Relaxed structures: P6/mmm LaCu2(0001) on Ama2 Sr2GeSe4(100)

10 cells of LaCu2(0001) on 4 of Sr2GeSe4(100), with [1-100] along [001]; the film is strained by +0.3% and −1.4% in the plane and +1.0% along its normal. The learned potential PET-MAD placed the film on the substrate, for up to three pairs of terminations. DFT then relaxed up to 6 Å on each side of the interface, with the rest of the substrate held and the rest of the film rigid, and the same atoms of each slab alone.

The interface (60 Cu, 16 Ge, 30 La, 64 Se and 32 Sr atoms), relaxed in r2SCAN+rVV10:
202
Lattice="4.2842 6.0814 0 -17.265 12.1628 0 0 0 44.8" pbc="T T F"
Sr -8.513 6.021 6.914
Sr -17.146 12.102 6.914
Se -5.486 6.53 7.23
Se 1.458 6.851 7.152
Se -14.118 12.611 7.23
Se -7.175 12.932 7.152
Se -2.142 7.583 8.707
Se -10.774 13.665 8.707
Se -2.486 4.255 8.932
Se -11.118 10.336 8.932
Ge -4.462 7.77 8.967
Se -4.858 10.132 9.046
Ge -13.094 13.852 8.967
Se -13.49 16.213 9.046
Ge -2.149 1.953 9.082
Ge -10.781 8.034 9.082
Se 0.225 1.731 9.159
Sr 0.637 4.689 9.216
Se -8.407 7.813 9.159
Sr -7.995 10.771 9.216
Sr -5.51 4.27 9.441
Sr -14.143 10.352 9.441
Se -5.17 6.9 11.056
Se 1.234 7.047 11.056
Se -13.803 12.981 11.056
Se -7.399 13.128 11.056
Sr -2.142 6.195 11.527
Sr -10.775 12.276 11.527
Sr -4.351 12.145 11.605
Sr -12.983 18.227 11.605
Se -0.351 3.496 12.231
Se -8.984 9.577 12.231
Se -2.525 9.577 12.231
Se -11.158 15.658 12.231
Sr -2.434 2.212 14.179
Ge -6.107 4.638 14.179
Ge 0.352 4.638 14.179
Se -3.779 5.083 14.179
Se 2.68 5.083 14.179
Se -7.174 6.765 14.179
Se -0.715 6.765 14.179
Sr -11.067 8.293 14.179
Sr -4.608 8.293 14.179
Ge -14.739 10.72 14.179
Ge -8.281 10.72 14.179
Se -12.411 11.164 14.179
Se -5.953 11.164 14.179
Se -15.806 12.847 14.179
Se -9.348 12.847 14.179
Sr -13.241 14.375 14.179
Se -0.351 3.496 16.128
Se -8.984 9.577 16.128
Se -2.525 9.577 16.128
Se -11.158 15.658 16.128
Sr 0.001 0.002 16.753
Sr -8.631 6.083 16.753
Sr -2.173 6.083 16.753
Sr -10.805 12.164 16.753
Se -5.223 6.927 17.378
Se 1.236 6.927 17.378
Se -13.855 13.009 17.378
Se -7.397 13.009 17.378
Se 0.153 1.604 19.327
Ge -2.209 1.893 19.327
Se -2.574 4.235 19.327
Sr -5.73 4.534 19.327
Sr 0.728 4.534 19.327
Se -8.48 7.685 19.327
Se -2.021 7.685 19.327
Ge -10.841 7.974 19.327
Ge -4.383 7.974 19.327
Se -11.207 10.316 19.327
Se -4.748 10.316 19.327
Sr -14.363 10.615 19.327
Sr -7.904 10.615 19.327
Se -10.654 13.767 19.327
Ge -13.016 14.055 19.327
Se -13.381 16.397 19.327
Se -5.223 6.927 21.275
Se 1.236 6.927 21.275
Se -13.855 13.009 21.275
Se -7.397 13.009 21.275
Sr -10.859 12.255 21.823
Sr -1.962 6.191 21.858
Sr -4.252 12.043 21.975
Sr -12.943 18.158 21.989
Se 0.297 3.167 22.568
Se -11.438 15.43 22.829
Se -8.895 10.277 22.926
Se -2.878 9.091 23.105
Se -3.86 4.495 23.279
Sr -11.176 8.562 23.97
Se -12.628 11.186 24.002
Sr -14.231 14.409 24.04
Sr -2.302 2.169 24.327
Ge -15.003 10.867 24.624
Ge 0.241 4.451 24.765
Ge -1.366 9.972 24.821
Se -5.318 12.241 24.799
Sr -6.843 9.591 25.08
Se 2.646 5.138 25.159
Sr -3.374 6.934 25.31
Sr -10.215 12.159 25.54
Se 0.279 2.204 26.11
Se -0.432 7.554 26.284
Se -6.16 6.805 26.436
Ge -7.273 12.486 26.478
Se -10.285 15.235 26.548
Se -9.617 9.315 26.636
Se -2.748 4.315 26.784
Se -3.86 9.741 26.75
Se -13.61 13.368 26.775
La -8.813 6.435 27.823
La -5.451 4.067 27.99
La -1.907 1.798 28.243
La 2.126 3.558 28.158
La -15.53 11.582 28.183
La -12.068 8.943 28.302
La -1.37 5.988 28.687
La -8.263 10.804 28.731
La -5.004 8.18 28.822
La -11.605 13.473 28.799
Cu 3.509 5.591 30.045
Cu 0.631 1.482 30.151
Cu -0.352 3.665 30.235
Cu 1.105 5.694 30.223
Cu -3.456 10.332 30.345
Cu -13.189 11.251 30.305
Cu -14.206 13.51 30.293
Cu -12.769 15.578 30.29
Cu -2.828 3.812 30.377
Cu -3.896 6.001 30.447
Cu -6.372 6.184 30.381
Cu 0.027 7.956 30.406
Cu -2.427 8.109 30.442
Cu -9.763 8.729 30.417
Cu -10.756 11.004 30.404
Cu -6.8 12.812 30.387
Cu -7.371 8.447 30.454
Cu -5.868 10.537 30.476
Cu -9.239 13.081 30.484
Cu -10.278 15.369 30.482
La 2.055 3.416 32.233
La -15.645 11.396 32.236
La -1.807 1.569 32.258
La -5.288 4.019 32.277
La -8.741 6.467 32.27
La -12.153 8.93 32.339
La -1.38 5.801 32.386
La -4.843 8.282 32.425
La -8.32 10.734 32.389
La -11.782 13.194 32.391
Cu 0.629 1.396 34.231
Cu -0.377 3.636 34.231
Cu -2.824 3.829 34.231
Cu 3.491 5.461 34.231
Cu 1.044 5.653 34.231
Cu -3.83 6.069 34.231
Cu -6.277 6.261 34.231
Cu 0.038 7.893 34.231
Cu -2.409 8.086 34.231
Cu -7.283 8.502 34.231
Cu -9.73 8.694 34.231
Cu -3.415 10.326 34.231
Cu -5.862 10.518 34.231
Cu -10.736 10.934 34.231
Cu -13.183 11.127 34.231
Cu -6.868 12.758 34.231
Cu -9.315 12.951 34.231
Cu -14.189 13.367 34.231
Cu -10.321 15.191 34.231
Cu -12.768 15.383 34.231
La -1.801 1.606 36.17
La 2.067 3.431 36.17
La -5.255 4.039 36.17
La -1.386 5.864 36.17
La -8.707 6.472 36.17
La -4.839 8.296 36.17
La -12.161 8.904 36.17
La -8.292 10.729 36.17
La -15.614 11.337 36.17
La -11.745 13.161 36.17
Cu 0.635 1.401 37.95
Cu -0.371 3.642 37.952
Cu -2.818 3.834 37.95
Cu 3.498 5.467 37.952
Cu 1.051 5.658 37.95
Cu -3.824 6.075 37.952
Cu -6.271 6.266 37.95
Cu 0.045 7.899 37.952
Cu -2.402 8.091 37.95
Cu -7.277 8.508 37.952
Cu -9.724 8.699 37.95
Cu -3.408 10.332 37.952
Cu -5.855 10.523 37.95
Cu -10.73 10.94 37.952
Cu -13.177 11.132 37.95
Cu -6.861 12.764 37.952
Cu -9.308 12.956 37.95
Cu -14.183 13.373 37.952
Cu -10.314 15.197 37.952
Cu -12.761 15.389 37.95

The strained slab of P6/mmm LaCu2(0001) alone (60 Cu and 30 La atoms), relaxed in r2SCAN+rVV10:
90
Lattice="4.2842 6.0814 0 -17.265 12.1628 0 0 0 22.4" pbc="T T F"
La -1.835 1.601 6.519
La 2.033 3.425 6.519
La -5.288 4.033 6.519
La -1.42 5.858 6.519
La -8.741 6.466 6.519
La -4.872 8.29 6.519
La -12.194 8.899 6.519
La -8.325 10.723 6.519
La -15.647 11.331 6.519
La -11.778 13.155 6.519
Cu 0.6 1.391 8.205
Cu -0.4 3.638 8.205
Cu -2.853 3.823 8.205
Cu 3.469 5.462 8.205
Cu 1.016 5.648 8.205
Cu -3.853 6.071 8.205
Cu -6.306 6.256 8.205
Cu 0.016 7.895 8.205
Cu -2.438 8.08 8.205
Cu -7.306 8.503 8.205
Cu -9.759 8.688 8.205
Cu -3.438 10.328 8.205
Cu -5.891 10.513 8.205
Cu -10.759 10.936 8.205
Cu -13.212 11.121 8.205
Cu -6.891 12.76 8.205
Cu -9.344 12.945 8.205
Cu -14.212 13.368 8.205
Cu -10.344 15.193 8.205
Cu -12.796 15.378 8.205
La -1.836 1.602 10.177
La 2.033 3.427 10.177
La -5.289 4.035 10.177
La -1.42 5.859 10.177
La -8.742 6.467 10.177
La -4.873 8.292 10.177
La -12.195 8.9 10.177
La -8.326 10.724 10.177
La -15.648 11.332 10.177
La -11.78 13.157 10.177
Cu 0.605 1.399 12.104
Cu -0.401 3.639 12.104
Cu -2.848 3.832 12.104
Cu 3.467 5.463 12.104
Cu 1.02 5.656 12.104
Cu -3.854 6.072 12.104
Cu -6.301 6.264 12.104
Cu 0.015 7.896 12.104
Cu -2.433 8.088 12.104
Cu -7.307 8.504 12.104
Cu -9.754 8.697 12.104
Cu -3.438 10.329 12.104
Cu -5.886 10.521 12.104
Cu -10.76 10.937 12.104
Cu -13.207 11.129 12.104
Cu -6.891 12.761 12.104
Cu -9.339 12.954 12.104
Cu -14.213 13.369 12.104
Cu -10.345 15.194 12.104
Cu -12.792 15.386 12.104
La -1.825 1.609 14.044
La 2.043 3.434 14.044
La -5.278 4.042 14.044
La -1.41 5.866 14.044
La -8.731 6.474 14.044
La -4.863 8.299 14.044
La -12.184 8.907 14.044
La -8.316 10.731 14.044
La -15.637 11.339 14.044
La -11.769 13.164 14.044
Cu 0.611 1.404 15.824
Cu -0.394 3.645 15.826
Cu -2.842 3.837 15.824
Cu 3.474 5.47 15.826
Cu 1.027 5.661 15.824
Cu -3.847 6.078 15.826
Cu -6.295 6.269 15.824
Cu 0.021 7.902 15.826
Cu -2.426 8.094 15.824
Cu -7.3 8.51 15.826
Cu -9.748 8.702 15.824
Cu -3.432 10.335 15.826
Cu -5.879 10.526 15.824
Cu -10.754 10.943 15.826
Cu -13.201 11.134 15.824
Cu -6.885 12.767 15.826
Cu -9.332 12.959 15.824
Cu -14.207 13.375 15.826
Cu -10.338 15.2 15.826
Cu -12.785 15.391 15.824

The interface (60 Cu, 16 Ge, 30 La, 64 Se and 32 Sr atoms), relaxed in r2SCAN+rVV10:
202
Lattice="4.2842 6.0814 0 -17.265 12.1628 0 0 0 43.2" pbc="T T F"
Sr -8.513 6.021 6.568
Sr -17.146 12.102 6.568
Se 1.458 6.851 6.806
Se -7.175 12.932 6.806
Se -5.486 6.53 6.884
Se -14.118 12.611 6.884
Se -2.142 7.583 8.361
Se -10.774 13.665 8.361
Se -2.486 4.255 8.586
Ge -4.462 7.77 8.621
Se -11.118 10.336 8.586
Ge -13.094 13.852 8.621
Ge -2.149 1.953 8.736
Ge -10.781 8.034 8.736
Se -4.858 10.132 8.701
Se -13.49 16.213 8.701
Se 0.225 1.731 8.813
Se -8.407 7.813 8.813
Sr 0.637 4.689 8.87
Sr -7.995 10.771 8.87
Sr -5.51 4.27 9.095
Sr -14.143 10.352 9.095
Se -5.17 6.9 10.71
Se 1.234 7.047 10.71
Se -13.803 12.981 10.71
Se -7.399 13.128 10.71
Sr -2.142 6.195 11.181
Sr -10.775 12.276 11.181
Sr -4.351 12.145 11.26
Sr -12.983 18.227 11.26
Se -0.351 3.496 11.885
Se -8.984 9.577 11.885
Se -2.525 9.577 11.885
Se -11.158 15.658 11.885
Sr -2.434 2.212 13.834
Ge -6.107 4.638 13.834
Ge 0.352 4.638 13.834
Se -3.779 5.083 13.834
Se 2.68 5.083 13.834
Se -7.174 6.765 13.834
Se -0.715 6.765 13.834
Sr -11.067 8.293 13.834
Sr -4.608 8.293 13.834
Ge -14.739 10.72 13.834
Ge -8.281 10.72 13.834
Se -12.411 11.164 13.834
Se -5.953 11.164 13.834
Se -15.806 12.847 13.834
Se -9.348 12.847 13.834
Sr -13.241 14.375 13.834
Se -0.351 3.496 15.782
Se -8.984 9.577 15.782
Se -2.525 9.577 15.782
Se -11.158 15.658 15.782
Sr 0.001 0.002 16.407
Sr -8.631 6.083 16.407
Sr -2.173 6.083 16.407
Sr -10.805 12.164 16.407
Se -5.223 6.927 17.032
Se 1.236 6.927 17.032
Se -13.855 13.009 17.032
Se -7.397 13.009 17.032
Se 0.153 1.604 18.981
Ge -2.209 1.893 18.981
Se -2.574 4.235 18.981
Sr -5.73 4.534 18.981
Sr 0.728 4.534 18.981
Se -8.48 7.685 18.981
Se -2.021 7.685 18.981
Ge -10.841 7.974 18.981
Ge -4.383 7.974 18.981
Se -11.207 10.316 18.981
Se -4.748 10.316 18.981
Sr -14.363 10.615 18.981
Sr -7.904 10.615 18.981
Se -10.654 13.767 18.981
Ge -13.016 14.055 18.981
Se -13.381 16.397 18.981
Se -5.223 6.927 20.929
Se 1.236 6.927 20.929
Se -13.855 13.009 20.929
Se -7.397 13.009 20.929
Sr -8.478 6.228 21.554
Sr -10.742 12.159 21.561
Sr -16.954 12.296 21.661
Sr -2.058 6.535 21.763
Se -8.545 9.506 22.247
Se 0.038 3.896 22.256
Se -11.531 15.503 22.252
Se -2.999 9.632 22.443
Se -12.348 10.154 23.276
Sr -14.396 15.126 23.255
Sr -2.455 2.57 23.432
Se -4.1 5.205 23.668
Sr -5.545 8.333 23.712
Sr -6.642 13.727 24.107
Se 2.894 5.909 24.21
Ge -10.317 16.123 24.247
Se -9.494 12.68 24.253
Se -0.702 7.486 24.43
Se -15.257 12.483 24.426
Ge 0.566 5.24 24.498
Se -7.908 6.591 24.631
Ge -8.964 10.246 24.567
Ge -2.078 10.516 24.552
Sr -12.357 12.244 25.382
Se -6.598 10.604 25.532
Sr -2.311 5.518 25.994
Se -0.408 2.791 26.14
Se -13.083 15.324 26.155
Se -3.91 8.113 26.346
Cu -9.676 13.362 26.552
Cu -10.65 15.661 26.643
Cu 3.095 5.78 26.751
Cu -0.349 8.173 26.794
Cu -15.819 12.003 26.826
Cu -8.825 6.761 26.943
Cu -7.654 8.88 26.923
Cu -5.7 4.451 26.975
Cu -4.031 10.498 26.962
Cu -8.872 11.055 27.014
Cu -2.273 1.871 27.222
Se -7.153 13.591 27.177
Cu 1.54 3.897 27.297
Cu -12.593 9.64 27.302
Cu -14.441 13.88 27.565
Cu -11.832 13.807 27.881
Cu -11.009 11.511 28.024
Cu -4.368 6.283 28.095
Cu -5.517 8.537 28.081
Cu -0.835 4.025 28.165
La -6.412 11.118 28.908
La 0.244 1.604 29.141
Cu -2.094 5.847 29.079
La -2.723 8.66 29.085
La -9.887 9.093 29.133
La -13.139 16.109 29.076
La -3.679 3.673 29.226
La 0.824 6.187 29.247
La -7.004 6.438 29.236
La -13.698 11.554 29.251
La -9.393 13.62 29.368
Cu -5.28 8.689 30.647
Cu -0.845 4.117 30.719
Cu -4.164 6.44 30.665
Cu -12.093 13.693 30.779
Cu -11.043 11.443 30.89
Cu 1.613 3.873 31.024
Cu -14.53 13.881 31.026
Cu -7.631 8.962 31.147
Cu -9.082 6.896 31.245
Cu -3.935 10.685 31.186
Cu -8.605 11.207 31.156
Cu -10.692 15.682 31.21
Cu -2.131 2.046 31.256
Cu -5.721 4.489 31.288
Cu 3.128 5.878 31.27
Cu -1.761 6.385 31.325
Cu -12.446 9.444 31.254
Cu -15.985 11.83 31.296
Cu -7.177 13.243 31.254
Cu -0.362 8.319 31.435
La 0.283 1.888 33.077
La -3.17 4.321 33.077
La 0.699 6.145 33.077
La -6.623 6.753 33.077
La -2.754 8.578 33.077
La -10.076 9.186 33.077
La -6.207 11.01 33.077
La -13.529 11.618 33.077
La -9.66 13.443 33.077
La -13.113 15.875 33.077
Cu -2.144 2.099 35.054
Cu 1.724 3.924 35.054
Cu -0.721 4.118 35.053
Cu -5.598 4.532 35.054
Cu 3.147 5.942 35.053
Cu -1.729 6.356 35.054
Cu -4.174 6.55 35.053
Cu -9.05 6.964 35.054
Cu -0.306 8.375 35.053
Cu -5.182 8.789 35.054
Cu -7.627 8.983 35.053
Cu -12.504 9.397 35.054
Cu -3.759 10.807 35.053
Cu -8.635 11.221 35.054
Cu -11.08 11.415 35.053
Cu -15.957 11.829 35.054
Cu -7.212 13.24 35.053
Cu -12.088 13.654 35.054
Cu -14.533 13.848 35.053
Cu -10.665 15.672 35.053
La 0.292 1.89 36.706
La -3.16 4.322 36.706
La 0.708 6.147 36.706
La -6.614 6.755 36.706
La -2.745 8.579 36.706
La -10.066 9.187 36.706
La -6.198 11.012 36.706
La -13.52 11.62 36.706
La -9.651 13.444 36.706
La -13.104 15.877 36.706

The strained slab of P6/mmm LaCu2(0001) alone (60 Cu and 30 La atoms), relaxed in r2SCAN+rVV10:
90
Lattice="4.2842 6.0814 0 -17.265 12.1628 0 0 0 22.4" pbc="T T F"
Cu -2.159 2.083 6.524
Cu 1.709 3.907 6.523
Cu -0.74 4.098 6.527
Cu -5.613 4.515 6.525
Cu 3.128 5.921 6.523
Cu -1.744 6.34 6.527
Cu -4.193 6.529 6.527
Cu -9.066 6.947 6.523
Cu -0.324 8.354 6.527
Cu -5.198 8.771 6.524
Cu -7.646 8.961 6.525
Cu -12.52 9.379 6.519
Cu -3.778 10.786 6.522
Cu -8.651 11.204 6.521
Cu -11.1 11.393 6.519
Cu -15.972 11.812 6.521
Cu -7.231 13.218 6.521
Cu -12.104 13.636 6.521
Cu -14.553 13.827 6.522
Cu -10.684 15.651 6.521
La 0.278 1.87 8.332
La -3.176 4.304 8.335
La 0.694 6.129 8.334
La -6.631 6.736 8.333
La -2.762 8.562 8.334
La -10.085 9.169 8.331
La -6.214 10.994 8.332
La -13.535 11.6 8.33
La -9.668 13.425 8.33
La -13.119 15.858 8.331
Cu -2.163 2.074 10.287
Cu 1.706 3.898 10.285
Cu -0.736 4.1 10.285
Cu -5.617 4.507 10.286
Cu 3.133 5.923 10.286
Cu -1.748 6.331 10.285
Cu -4.19 6.533 10.286
Cu -9.071 6.94 10.285
Cu -0.321 8.357 10.286
Cu -5.203 8.764 10.286
Cu -7.644 8.965 10.284
Cu -12.524 9.372 10.285
Cu -3.775 10.79 10.287
Cu -8.655 11.197 10.284
Cu -11.097 11.397 10.285
Cu -15.975 11.804 10.285
Cu -7.229 13.222 10.285
Cu -12.107 13.628 10.284
Cu -14.549 13.829 10.284
Cu -10.681 15.653 10.284
La 0.274 1.867 12.204
La -3.179 4.3 12.204
La 0.689 6.124 12.204
La -6.633 6.732 12.204
La -2.764 8.557 12.204
La -10.085 9.165 12.204
La -6.217 10.989 12.204
La -13.538 11.597 12.204
La -9.67 13.422 12.204
La -13.123 15.854 12.204
Cu -2.154 2.078 14.181
Cu 1.715 3.902 14.181
Cu -0.731 4.096 14.181
Cu -5.607 4.511 14.181
Cu 3.138 5.921 14.181
Cu -1.738 6.335 14.181
Cu -4.184 6.529 14.181
Cu -9.06 6.943 14.181
Cu -0.315 8.354 14.181
Cu -5.191 8.768 14.181
Cu -7.637 8.962 14.181
Cu -12.513 9.376 14.181
Cu -3.768 10.786 14.181
Cu -8.644 11.2 14.181
Cu -11.09 11.394 14.181
Cu -15.966 11.808 14.181
Cu -7.221 13.219 14.181
Cu -12.097 13.633 14.181
Cu -14.543 13.827 14.181
Cu -10.674 15.651 14.181
La 0.283 1.869 15.833
La -3.17 4.301 15.833
La 0.699 6.126 15.833
La -6.623 6.734 15.833
La -2.754 8.558 15.833
La -10.076 9.166 15.833
La -6.207 10.991 15.833
La -13.529 11.599 15.833
La -9.66 13.423 15.833
La -13.113 15.856 15.833
